Relaxed structures: Pm-3m VRh3(110) on R-3m AgScO2(01-12)

3 cells of VRh3(110) on 3 of AgScO2(01-12), with [1-11] along [01-1-1]; the film is strained by +4.0% and −1.0% in the plane and −0.7% along its normal. The learned potential PET-MAD placed the film on the substrate, for up to three pairs of terminations. DFT then relaxed up to 6 Å on each side of the interface, with the rest of the substrate held and the rest of the film rigid, and the same atoms of each slab alone.

The interface (21 Ag, 42 O, 45 Rh, 21 Sc and 15 V atoms), relaxed in r2SCAN+rVV10:
144
Lattice="0 6.4604 0 -9.5981 0 0 0 0 44.8" pbc="T T F"
O -6.4 3.623 7.109
O -3.201 3.623 7.109
O -0.001 3.623 7.109
Ag -6.4 1.649 7.689
Ag -3.2 1.649 7.689
Ag -0.001 1.649 7.689
Sc -7.997 4.682 7.699
Sc -4.798 4.682 7.699
Sc -1.598 4.682 7.699
O -6.399 6.079 8.134
O -3.199 6.079 8.134
O 0 6.079 8.134
O -7.998 4.469 9.713
O -4.799 4.469 9.713
O -1.599 4.469 9.713
Sc -6.399 5.757 10.218
Sc -3.2 5.757 10.218
Sc 0 5.757 10.218
Ag -7.998 2.486 10.295
Ag -4.798 2.486 10.295
Ag -1.599 2.486 10.295
O -7.997 0.5 10.83
O -4.798 0.5 10.83
O -1.599 0.5 10.83
O -6.399 5.272 12.289
O -3.199 5.272 12.289
O 0 5.272 12.289
Sc -7.998 0.061 12.88
Sc -4.799 0.061 12.88
Sc -1.6 0.061 12.88
Ag -6.399 3.292 12.88
Ag -3.199 3.292 12.88
Ag 0 3.292 12.88
O -6.399 1.311 13.471
O -3.199 1.311 13.471
O 0 1.311 13.471
O -7.998 6.064 14.944
O -4.799 6.064 14.944
O -1.6 6.064 14.944
Sc -6.399 0.854 15.535
Sc -3.199 0.854 15.535
Sc 0 0.854 15.535
Ag -7.998 4.084 15.535
Ag -4.799 4.084 15.535
Ag -1.6 4.084 15.535
O -7.998 2.103 16.126
O -4.799 2.103 16.126
O -1.6 2.103 16.126
O -6.399 0.396 17.599
O -3.199 0.396 17.599
O 0 0.396 17.599
Sc -7.998 1.646 18.19
Sc -4.799 1.646 18.19
Sc -1.6 1.646 18.19
Ag -6.399 4.876 18.19
Ag -3.199 4.876 18.19
Ag 0 4.876 18.19
O -6.399 2.896 18.781
O -3.199 2.896 18.781
O 0 2.896 18.781
O -7.974 1.169 20.238
O -4.797 1.205 20.242
O -1.624 1.162 20.235
Sc -6.388 2.442 20.814
Sc -0.005 2.367 20.849
Ag -7.99 5.638 20.848
Ag -1.599 5.618 20.826
Ag -4.814 5.683 20.818
Sc -3.199 2.415 20.855
O -4.789 3.712 21.428
O -8.021 3.647 21.476
O -1.579 3.649 21.54
O -0.013 1.826 22.797
O -6.32 1.954 22.843
O -3.256 1.987 22.889
Sc -7.937 3.054 23.442
Ag -6.427 6.397 23.409
Sc -1.616 2.983 23.488
Sc -4.81 3.343 23.467
O -6.507 4.382 23.96
O -3.084 4.455 24.212
Ag -9.001 0.44 24.464
Ag -3.824 0.579 24.531
O -9.545 3.615 24.661
Rh -7.685 5.023 25.861
V -3.16 4.742 25.978
Rh -4.831 2.626 26.117
Rh -1.529 0.601 26.162
V -0.036 2.756 26.218
V -6.333 0.54 26.268
Rh -3.909 0.511 27.236
Rh -7.204 2.745 27.17
Rh -2.377 2.795 27.169
Rh -8.721 0.571 27.252
Rh -5.444 4.819 27.258
Rh -0.7 4.904 27.278
V -7.946 4.871 28.513
Rh -6.33 0.566 28.613
Rh -3.113 4.879 28.646
V -1.512 0.57 28.654
Rh -9.527 2.727 28.668
V -4.71 2.74 28.689
Rh -8.722 0.569 29.926
Rh -3.914 0.58 29.917
Rh -7.103 2.731 29.909
Rh -2.335 2.713 29.913
Rh -5.508 4.88 29.933
Rh -0.723 4.886 29.916
V -6.319 0.57 31.247
Rh -1.52 0.57 31.247
V -9.518 2.723 31.247
Rh -4.72 2.723 31.247
Rh -7.919 4.876 31.247
V -3.119 4.876 31.247
Rh -8.718 0.57 32.57
Rh -3.918 0.57 32.571
Rh -7.118 2.723 32.571
Rh -2.319 2.724 32.57
Rh -5.518 4.877 32.57
Rh -0.719 4.876 32.571
Rh -6.321 0.568 33.858
V -1.512 0.569 33.915
Rh -9.52 2.721 33.858
V -4.712 2.722 33.915
V -7.911 4.876 33.915
Rh -3.122 4.875 33.858
Rh -8.718 0.56 35.181
Rh -3.922 0.576 35.183
Rh -7.122 2.729 35.183
Rh -2.319 2.713 35.181
Rh -5.519 4.867 35.181
Rh -0.723 4.883 35.183
Rh -1.519 0.568 36.473
Rh -4.719 2.721 36.473
Rh -7.918 4.875 36.473
V -6.305 0.57 36.587
V -9.504 2.724 36.587
V -3.105 4.877 36.587
Rh -3.91 0.495 37.737
Rh -8.725 0.633 37.736
Rh -7.109 2.649 37.737
Rh -2.327 2.786 37.736
Rh -0.711 4.802 37.737
Rh -5.526 4.94 37.736

The strained slab of Pm-3m VRh3(110) alone (45 Rh and 15 V atoms), relaxed in r2SCAN+rVV10:
60
Lattice="0 6.4604 0 -9.5981 0 0 0 0 25.6" pbc="T T F"
Rh -1.509 0.574 6.978
Rh -4.708 2.727 6.978
Rh -7.908 4.881 6.978
V -6.307 0.574 7.122
V -9.506 2.728 7.122
V -3.107 4.881 7.122
Rh -8.7 0.59 8.061
Rh -3.916 0.558 8.061
Rh -7.116 2.711 8.061
Rh -2.301 2.743 8.061
Rh -5.5 4.896 8.061
Rh -0.717 4.865 8.061
Rh -6.308 0.573 9.473
V -1.507 0.574 9.475
Rh -9.508 2.727 9.473
V -4.706 2.728 9.475
V -7.906 4.881 9.475
Rh -3.109 4.88 9.473
Rh -8.715 0.575 10.799
Rh -3.901 0.573 10.799
Rh -7.101 2.726 10.799
Rh -2.316 2.728 10.799
Rh -5.516 4.881 10.799
Rh -0.702 4.88 10.799
V -6.307 0.573 12.125
Rh -1.509 0.573 12.124
V -9.507 2.727 12.125
Rh -4.708 2.727 12.124
Rh -7.908 4.88 12.124
V -3.108 4.88 12.125
Rh -8.707 0.574 13.448
Rh -3.907 0.573 13.448
Rh -7.106 2.727 13.448
Rh -2.308 2.728 13.448
Rh -5.507 4.881 13.448
Rh -0.708 4.88 13.448
Rh -6.31 0.572 14.735
Rh -9.509 2.725 14.735
Rh -3.11 4.878 14.735
V -1.501 0.573 14.793
V -4.7 2.726 14.793
V -7.9 4.88 14.793
Rh -8.707 0.564 16.058
Rh -3.911 0.58 16.06
Rh -7.11 2.733 16.06
Rh -2.308 2.717 16.058
Rh -5.507 4.871 16.058
Rh -0.712 4.887 16.06
Rh -1.508 0.572 17.351
Rh -4.707 2.725 17.351
Rh -7.907 4.879 17.351
V -6.293 0.574 17.464
V -9.493 2.727 17.464
V -3.094 4.881 17.464
Rh -3.899 0.499 18.615
Rh -8.714 0.637 18.613
Rh -7.098 2.653 18.615
Rh -2.315 2.79 18.613
Rh -0.699 4.806 18.615
Rh -5.515 4.944 18.613

The interface (21 Ag, 42 O, 45 Rh, 21 Sc and 15 V atoms), relaxed in r2SCAN+rVV10:
144
Lattice="0 6.4604 0 -9.5981 0 0 0 0 44.8" pbc="T T F"
O -6.4 3.623 6.901
O -3.201 3.623 6.901
O -0.001 3.623 6.901
Ag -6.4 1.649 7.481
Ag -3.2 1.649 7.481
Ag -0.001 1.649 7.481
Sc -7.997 4.682 7.491
Sc -4.798 4.682 7.491
Sc -1.598 4.682 7.491
O -6.399 6.079 7.926
O -3.199 6.079 7.926
O 0 6.079 7.926
O -7.998 4.469 9.505
O -4.799 4.469 9.505
O -1.599 4.469 9.505
Sc -6.399 5.757 10.01
Sc -3.2 5.757 10.01
Sc 0 5.757 10.01
Ag -7.998 2.486 10.087
Ag -4.798 2.486 10.087
Ag -1.599 2.486 10.087
O -7.997 0.5 10.622
O -4.798 0.5 10.622
O -1.599 0.5 10.622
O -6.399 5.272 12.081
O -3.199 5.272 12.081
O 0 5.272 12.081
Sc -7.998 0.061 12.672
Sc -4.799 0.061 12.672
Sc -1.6 0.061 12.672
Ag -6.399 3.292 12.672
Ag -3.199 3.292 12.672
Ag 0 3.292 12.672
O -6.399 1.311 13.263
O -3.199 1.311 13.263
O 0 1.311 13.263
O -7.998 6.064 14.736
O -4.799 6.064 14.736
O -1.6 6.064 14.736
Sc -6.399 0.854 15.327
Sc -3.199 0.854 15.327
Sc 0 0.854 15.327
Ag -7.998 4.084 15.327
Ag -4.799 4.084 15.327
Ag -1.6 4.084 15.327
O -7.998 2.103 15.918
O -4.799 2.103 15.918
O -1.6 2.103 15.918
O -6.399 0.396 17.391
O -3.199 0.396 17.391
O 0 0.396 17.391
Sc -7.998 1.646 17.982
Sc -4.799 1.646 17.982
Sc -1.6 1.646 17.982
Ag -6.399 4.876 17.982
Ag -3.199 4.876 17.982
Ag 0 4.876 17.982
O -6.399 2.896 18.573
O -3.199 2.896 18.573
O 0 2.896 18.573
O -7.998 1.155 20.045
O -1.636 1.24 20.037
O -4.771 1.206 20.053
Ag -1.6 5.712 20.377
Ag -4.827 5.669 20.535
Sc -0.009 2.376 20.645
Sc -3.205 2.475 20.649
Ag -8.006 5.612 20.581
Sc -6.395 2.392 20.659
O -1.576 3.769 20.942
O -7.968 3.622 21.188
O -4.856 3.723 21.195
O -6.312 2.077 22.75
O -0.173 2.202 22.707
O -3.123 2.383 22.753
Sc -1.582 3.876 22.94
Ag -4.676 0.426 23.23
Sc -8.111 3.189 23.183
Sc -4.703 3.502 23.253
O -9.36 4.796 23.329
O -3.309 5.029 23.279
O -6.532 3.927 24.626
Ag -1.527 1.606 24.739
Ag -8.004 6.264 24.668
Rh -6.166 1.811 25.048
Rh -3.127 5.832 25.144
Rh -0.18 4.264 25.287
V -7.326 3.71 26.296
Rh -5.687 5.911 26.305
V -4.127 1.506 26.39
Rh -8.903 1.691 26.409
Rh -2.658 3.607 26.413
V -1.129 5.905 26.495
Rh -6.521 1.543 27.577
Rh -1.753 1.521 27.632
Rh -8.181 5.841 27.559
Rh -5.02 3.709 27.658
Rh -3.417 5.81 27.689
Rh -0.25 3.655 27.762
V -8.984 1.542 28.931
V -5.842 5.821 28.889
Rh -4.163 1.542 28.97
Rh -7.397 3.679 28.952
V -2.598 3.681 28.974
Rh -0.957 5.852 29.012
Rh -6.583 1.533 30.267
Rh -1.786 1.539 30.293
Rh -5.011 3.685 30.288
Rh -0.175 3.695 30.327
Rh -8.161 5.835 30.269
Rh -3.383 5.845 30.308
Rh -8.99 1.534 31.604
V -4.19 1.534 31.604
V -7.389 3.688 31.604
Rh -2.591 3.688 31.604
Rh -5.79 5.841 31.604
V -0.99 5.841 31.604
Rh -6.581 1.536 32.896
Rh -1.788 1.543 32.929
Rh -4.987 3.696 32.929
Rh -0.182 3.689 32.896
Rh -8.187 5.85 32.929
Rh -3.382 5.843 32.896
Rh -4.192 1.533 34.185
Rh -7.392 3.686 34.185
Rh -0.993 5.84 34.185
V -8.991 1.519 34.293
V -2.593 3.673 34.293
V -5.792 5.826 34.293
Rh -6.63 1.492 35.499
Rh -0.232 3.646 35.499
Rh -3.431 5.799 35.499
Rh -1.802 1.528 35.627
Rh -5.002 3.682 35.627
Rh -8.201 5.835 35.627
V -4.184 1.535 36.677
V -7.384 3.689 36.677
V -0.985 5.842 36.677
Rh -8.945 1.595 36.831
Rh -2.546 3.749 36.831
Rh -5.745 5.902 36.831
Rh -2.864 0.043 37.928
Rh -6.063 2.196 37.928
Rh -9.263 4.35 37.928

The strained slab of Pm-3m VRh3(110) alone (45 Rh and 15 V atoms), relaxed in r2SCAN+rVV10:
60
Lattice="0 6.4604 0 -9.5981 0 0 0 0 25.92" pbc="T T F"
Rh -5.458 3.105 6.642
Rh -2.982 6.425 6.634
Rh -9.076 4.666 6.685
Rh -2.684 3.741 7.747
Rh -9.027 1.552 7.806
Rh -5.741 5.795 7.754
V -4.222 1.535 7.894
V -7.37 3.671 7.904
V -1.084 5.862 7.897
Rh -6.567 1.531 8.931
Rh -1.883 1.537 8.941
Rh -0.291 3.665 9.029
Rh -8.179 5.857 8.994
Rh -4.987 3.714 9.117
Rh -3.444 5.819 9.106
V -9.023 1.537 10.305
V -2.609 3.698 10.314
V -5.836 5.832 10.309
Rh -4.226 1.532 10.401
Rh -7.441 3.676 10.358
Rh -0.993 5.861 10.363
Rh -6.641 1.533 11.649
Rh -1.8 1.541 11.668
Rh -5.042 3.687 11.711
Rh -0.22 3.693 11.666
Rh -8.211 5.844 11.671
Rh -3.4 5.844 11.694
Rh -9.022 1.536 12.992
V -4.222 1.536 12.993
V -7.422 3.69 12.993
Rh -2.623 3.69 12.992
Rh -5.823 5.843 12.992
V -1.023 5.843 12.993
Rh -6.614 1.538 14.284
Rh -1.82 1.545 14.318
Rh -5.02 3.699 14.318
Rh -0.215 3.691 14.284
Rh -3.414 5.845 14.284
Rh -8.219 5.852 14.318
Rh -4.225 1.535 15.574
Rh -7.424 3.688 15.574
Rh -1.025 5.842 15.574
V -9.024 1.521 15.682
V -2.625 3.675 15.682
V -5.825 5.828 15.682
Rh -6.663 1.494 16.887
Rh -0.264 3.648 16.887
Rh -3.463 5.801 16.887
Rh -1.835 1.53 17.015
Rh -5.034 3.684 17.015
Rh -8.233 5.837 17.015
V -4.217 1.537 18.065
V -7.416 3.691 18.065
V -1.017 5.844 18.065
Rh -8.977 1.597 18.219
Rh -2.578 3.751 18.219
Rh -5.778 5.904 18.219
Rh -2.896 0.045 19.316
Rh -6.096 2.198 19.316
Rh -9.295 4.352 19.316

The interface (21 Ag, 42 O, 45 Rh, 21 Sc and 15 V atoms), relaxed in r2SCAN+rVV10:
144
Lattice="0 6.4604 0 -9.5981 0 0 0 0 44.8" pbc="T T F"
O -6.4 3.623 7.13
O -3.201 3.623 7.13
O -0.001 3.623 7.13
Ag -6.4 1.649 7.71
Ag -3.2 1.649 7.71
Ag -0.001 1.649 7.71
Sc -7.997 4.682 7.72
Sc -4.798 4.682 7.72
Sc -1.598 4.682 7.72
O -6.399 6.079 8.155
O -3.199 6.079 8.155
O 0 6.079 8.155
O -7.998 4.469 9.734
O -4.799 4.469 9.734
O -1.599 4.469 9.734
Sc -6.399 5.757 10.239
Sc -3.2 5.757 10.239
Sc 0 5.757 10.239
Ag -7.998 2.486 10.316
Ag -4.798 2.486 10.316
Ag -1.599 2.486 10.316
O -7.997 0.5 10.851
O -4.798 0.5 10.851
O -1.599 0.5 10.851
O -6.399 5.272 12.31
O -3.199 5.272 12.31
O 0 5.272 12.31
Sc -7.998 0.061 12.901
Sc -4.799 0.061 12.901
Sc -1.6 0.061 12.901
Ag -6.399 3.292 12.901
Ag -3.199 3.292 12.901
Ag 0 3.292 12.901
O -6.399 1.311 13.492
O -3.199 1.311 13.492
O 0 1.311 13.492
O -7.998 6.064 14.965
O -4.799 6.064 14.965
O -1.6 6.064 14.965
Sc -6.399 0.854 15.556
Sc -3.199 0.854 15.556
Sc 0 0.854 15.556
Ag -7.998 4.084 15.556
Ag -4.799 4.084 15.556
Ag -1.6 4.084 15.556
O -7.998 2.103 16.147
O -4.799 2.103 16.147
O -1.6 2.103 16.147
O -6.399 0.396 17.62
O -3.199 0.396 17.62
O 0 0.396 17.62
Sc -7.998 1.646 18.211
Sc -4.799 1.646 18.211
Sc -1.6 1.646 18.211
Ag -6.399 4.876 18.211
Ag -3.199 4.876 18.211
Ag 0 4.876 18.211
O -6.399 2.896 18.802
O -3.199 2.896 18.802
O 0 2.896 18.802
O -7.983 1.181 20.267
O -4.805 1.218 20.261
O -1.606 1.169 20.266
Sc -6.397 2.445 20.834
Ag -4.82 5.7 20.816
Sc -3.19 2.437 20.863
Sc -0.006 2.377 20.879
Ag -1.558 5.64 20.899
Ag -8.013 5.66 20.891
O -4.804 3.734 21.413
O -8.024 3.661 21.469
O -1.562 3.656 21.547
O -3.266 2.011 22.826
O -9.564 1.844 22.915
O -6.354 2.021 22.901
Ag -6.352 0.041 23.442
Sc -4.821 3.341 23.43
Sc -1.598 3.079 23.547
Sc -7.983 3.193 23.47
Ag -9.589 6.328 23.698
O -6.455 4.518 24.004
O -0.007 4.235 24.163
O -3.174 4.2 24.374
Ag -3.404 0.712 24.546
Rh -7.177 5.146 25.934
Rh -5.775 1.103 26.05
Rh -9.075 3.276 26.034
Rh -0.984 0.949 26.061
Rh -3.988 3.072 26.061
Rh -2.472 5.249 26.061
V -6.627 3.11 27.206
Rh -8.162 0.95 27.268
V -3.337 0.941 27.27
Rh -4.923 5.265 27.343
V -0.191 5.299 27.274
Rh -1.731 3.115 27.435
Rh -5.752 0.952 28.617
Rh -8.902 3.093 28.615
Rh -4.16 3.1 28.63
Rh -7.33 5.265 28.587
Rh -2.553 5.285 28.63
Rh -0.926 0.96 28.651
V -8.135 0.946 29.864
Rh -6.544 3.118 29.934
V -1.769 3.118 29.939
V -4.956 5.265 29.884
Rh -0.132 5.252 29.921
Rh -3.345 0.964 29.954
Rh -5.744 0.956 31.246
Rh -0.945 0.957 31.245
Rh -8.943 3.109 31.246
Rh -4.144 3.11 31.245
Rh -7.344 5.264 31.245
Rh -2.544 5.263 31.246
Rh -8.145 0.956 32.569
V -3.345 0.956 32.569
V -6.544 3.109 32.569
Rh -1.746 3.109 32.569
Rh -4.945 5.263 32.569
V -0.146 5.263 32.569
Rh -5.745 0.951 33.891
Rh -0.94 0.962 33.892
Rh -8.944 3.104 33.891
Rh -4.14 3.116 33.892
Rh -7.339 5.269 33.892
Rh -2.545 5.258 33.891
V -8.146 0.957 35.213
Rh -3.345 0.955 35.181
Rh -6.544 3.108 35.181
V -1.748 3.111 35.213
V -4.947 5.264 35.213
Rh -0.145 5.261 35.181
Rh -0.943 0.935 36.598
Rh -5.742 0.973 36.6
Rh -8.941 3.127 36.6
Rh -4.142 3.088 36.598
Rh -7.342 5.242 36.598
Rh -2.543 5.28 36.6
V -3.345 0.954 37.564
V -6.544 3.108 37.564
V -0.145 5.261 37.564
Rh -8.143 0.953 37.708
Rh -1.745 3.106 37.708
Rh -4.944 5.259 37.708

The strained slab of Pm-3m VRh3(110) alone (45 Rh and 15 V atoms), relaxed in r2SCAN+rVV10:
60
Lattice="0 6.4604 0 -9.5981 0 0 0 0 25.6" pbc="T T F"
Rh -0.926 0.92 6.976
Rh -5.743 1.071 6.976
Rh -4.123 3.071 6.976
Rh -8.94 3.223 6.976
Rh -7.324 5.227 6.975
Rh -2.541 5.375 6.975
V -3.327 0.994 8.139
V -6.534 3.148 8.139
V -0.134 5.301 8.139
Rh -8.133 0.994 8.253
Rh -1.734 3.148 8.254
Rh -4.933 5.301 8.252
Rh -5.733 0.991 9.534
Rh -0.935 0.998 9.533
Rh -8.931 3.144 9.534
Rh -4.134 3.152 9.533
Rh -7.333 5.305 9.533
Rh -2.533 5.298 9.534
V -8.13 0.995 10.816
V -1.735 3.148 10.816
V -4.933 5.301 10.815
Rh -3.333 0.995 10.852
Rh -6.532 3.148 10.852
Rh -0.134 5.302 10.851
Rh -5.732 0.995 12.152
Rh -0.933 0.996 12.151
Rh -8.931 3.148 12.152
Rh -4.133 3.149 12.151
Rh -7.332 5.303 12.151
Rh -2.532 5.302 12.152
Rh -8.133 0.995 13.475
V -3.333 0.995 13.475
V -6.532 3.148 13.475
Rh -1.734 3.148 13.475
Rh -4.934 5.302 13.475
V -0.134 5.302 13.475
Rh -5.733 0.99 14.797
Rh -0.928 1.001 14.798
Rh -8.932 3.143 14.797
Rh -4.128 3.155 14.798
Rh -7.327 5.308 14.798
Rh -2.533 5.297 14.797
V -8.134 0.996 16.119
Rh -3.333 0.994 16.087
Rh -6.532 3.147 16.087
V -1.736 3.15 16.119
V -4.935 5.303 16.119
Rh -0.134 5.301 16.087
Rh -5.73 1.012 17.507
Rh -0.931 0.974 17.504
Rh -4.13 3.127 17.504
Rh -8.93 3.166 17.507
Rh -7.33 5.281 17.504
Rh -2.531 5.319 17.507
V -3.333 0.993 18.47
V -6.532 3.147 18.47
V -0.133 5.301 18.47
Rh -8.132 0.992 18.614
Rh -1.733 3.145 18.614
Rh -4.932 5.298 18.614
